Relaxed surfaces of Ta5Se22Sn12 (P1)

Miller indices refer to the conventional cell with roughly a = 9.2 Å, b = 6.0 Å, c = 18.4 Å, alpha = 94.7°, beta = 84.2°, gamma = 109.1°. A slab's termination, or an adsorbate's site, needn't be the most stable one. Unless it was free, the lattice is the bulk crystal's, which may come from another functional.

A (001) slab (44 Se, 24 Sn and 10 Ta atoms), relaxed in r2SCAN+rVV10 with the first 24 atoms held:
78
Lattice="9.3513 0 0 3.953 11.2981 0 0 0 30.2091" pbc="T T F"
Sn 6.849 2.02 13.836
Sn 10.628 3.887 13.843
Sn 8.826 7.669 13.836
Sn 12.604 9.536 13.843
Sn 3.059 0.116 13.851
Sn 5.036 5.765 13.851
Se 9.531 0.936 14.112
Se 3.943 2.818 14.11
Se 7.729 4.722 14.101
Se 11.508 6.585 14.112
Se 5.92 8.467 14.11
Se 9.705 10.371 14.101
Se 6.734 1.883 16.583
Se 10.51 3.764 16.591
Se 4.935 5.646 16.6
Se 8.71 7.532 16.583
Se 12.487 9.413 16.591
Se 6.912 11.295 16.6
Sn 9.681 1.071 16.828
Sn 4.103 2.949 16.826
Sn 7.882 4.842 16.818
Sn 11.658 6.72 16.828
Sn 6.08 8.598 16.826
Sn 9.859 10.491 16.818
Se 6.389 0.435 7.453
Se 3.044 1.562 7.47
Se 9.059 2.696 7.455
Se 5.71 3.825 7.452
Se 2.364 4.952 7.462
Se 8.365 6.084 7.453
Se 5.021 7.211 7.47
Se 11.036 8.345 7.455
Se 7.687 9.474 7.452
Se 4.341 10.601 7.462
Ta 4.402 0.055 9.107
Ta 1.038 1.196 9.11
Ta 7.056 2.322 9.097
Ta 3.717 3.457 9.11
Ta 9.716 4.588 9.104
Ta 6.378 5.704 9.107
Ta 3.014 6.845 9.11
Ta 9.032 7.971 9.097
Ta 5.694 9.106 9.11
Ta 11.693 10.237 9.104
Se 6.394 0.438 10.753
Se 3.041 1.56 10.752
Se 9.05 2.7 10.763
Se 5.716 3.821 10.77
Se 2.366 4.947 10.761
Se 8.371 6.087 10.753
Se 5.018 7.209 10.752
Se 11.026 8.349 10.763
Se 7.693 9.47 10.77
Se 4.342 10.596 10.761
Sn 4.558 0.8 19.716
Sn 8.334 2.685 19.714
Sn 2.758 4.567 19.718
Sn 6.534 6.449 19.716
Sn 10.311 8.334 19.714
Sn 4.735 10.216 19.718
Se 1.949 1.874 20.036
Se 5.725 3.758 20.035
Se 9.502 5.642 20.037
Se 3.925 7.523 20.036
Se 7.702 9.407 20.035
Se 11.478 11.291 20.037
Se 4.742 0.935 22.435
Se 8.519 2.819 22.433
Se 2.943 4.7 22.437
Se 6.719 6.584 22.435
Se 10.495 8.468 22.433
Se 4.92 10.349 22.437
Sn 1.808 1.741 22.733
Sn 5.585 3.623 22.733
Sn 9.36 5.507 22.734
Sn 3.785 7.39 22.733
Sn 7.561 9.272 22.733
Sn 11.336 11.156 22.734

A (001) slab (44 Se, 24 Sn and 10 Ta atoms), relaxed in r2SCAN+rVV10 with the first 30 atoms held:
78
Lattice="9.3513 0 0 3.953 11.2981 0 0 0 30.3248" pbc="T T F"
Se 6.363 0.457 13.518
Se 3.021 1.572 13.541
Se 9.031 2.698 13.499
Se 5.681 3.827 13.497
Se 2.331 4.961 13.536
Se 8.339 6.106 13.518
Se 4.998 7.221 13.541
Se 11.008 8.347 13.499
Se 7.658 9.476 13.497
Se 4.307 10.61 13.536
Ta 4.389 0.03 15.164
Ta 1.014 1.21 15.176
Ta 7.04 2.365 15.157
Ta 3.698 3.478 15.174
Ta 9.653 4.584 15.161
Ta 6.365 5.679 15.164
Ta 2.991 6.859 15.176
Ta 9.016 8.014 15.157
Ta 5.675 9.127 15.174
Ta 11.63 10.233 15.161
Se 6.37 0.463 16.802
Se 3.025 1.565 16.798
Se 9.024 2.705 16.829
Se 5.686 3.828 16.836
Se 2.326 4.956 16.806
Se 8.347 6.112 16.802
Se 5.002 7.215 16.798
Se 11.001 8.354 16.829
Se 7.662 9.477 16.836
Se 4.302 10.605 16.806
Sn 6.909 1.645 7.488
Sn 1.342 3.539 7.53
Sn 5.118 5.416 7.512
Sn 8.886 7.294 7.488
Sn 3.319 9.188 7.53
Sn 7.094 11.065 7.512
Se 0.431 0.824 7.676
Se 4.201 2.712 7.697
Se 7.986 4.596 7.712
Se 2.407 6.473 7.676
Se 6.178 8.361 7.697
Se 9.962 10.245 7.712
Se 6.986 1.752 10.178
Se 1.414 3.65 10.222
Se 5.189 5.531 10.204
Se 8.963 7.401 10.178
Se 3.391 9.299 10.222
Se 7.166 11.18 10.204
Sn 0.354 0.718 10.422
Sn 4.13 2.581 10.445
Sn 2.331 6.367 10.422
Sn 6.107 8.23 10.445
Sn 7.894 4.448 10.452
Sn 9.87 10.097 10.452
Sn 3.3 0.002 19.903
Sn 7.092 1.894 19.895
Sn 1.51 3.754 19.902
Sn 5.277 5.651 19.903
Sn 9.068 7.543 19.895
Sn 3.487 9.403 19.902
Se 0.46 0.823 20.14
Se 4.229 2.714 20.126
Se 8.017 4.611 20.116
Se 2.436 6.472 20.14
Se 6.205 8.363 20.126
Se 9.994 10.26 20.116
Se 7.019 1.771 22.638
Se 1.445 3.654 22.646
Se 5.22 5.535 22.648
Se 8.996 7.421 22.638
Se 3.422 9.303 22.646
Se 7.197 11.184 22.648
Sn 0.527 0.943 22.831
Sn 4.304 2.83 22.819
Sn 8.083 4.721 22.809
Sn 2.504 6.592 22.831
Sn 6.28 8.479 22.819
Sn 10.059 10.37 22.809
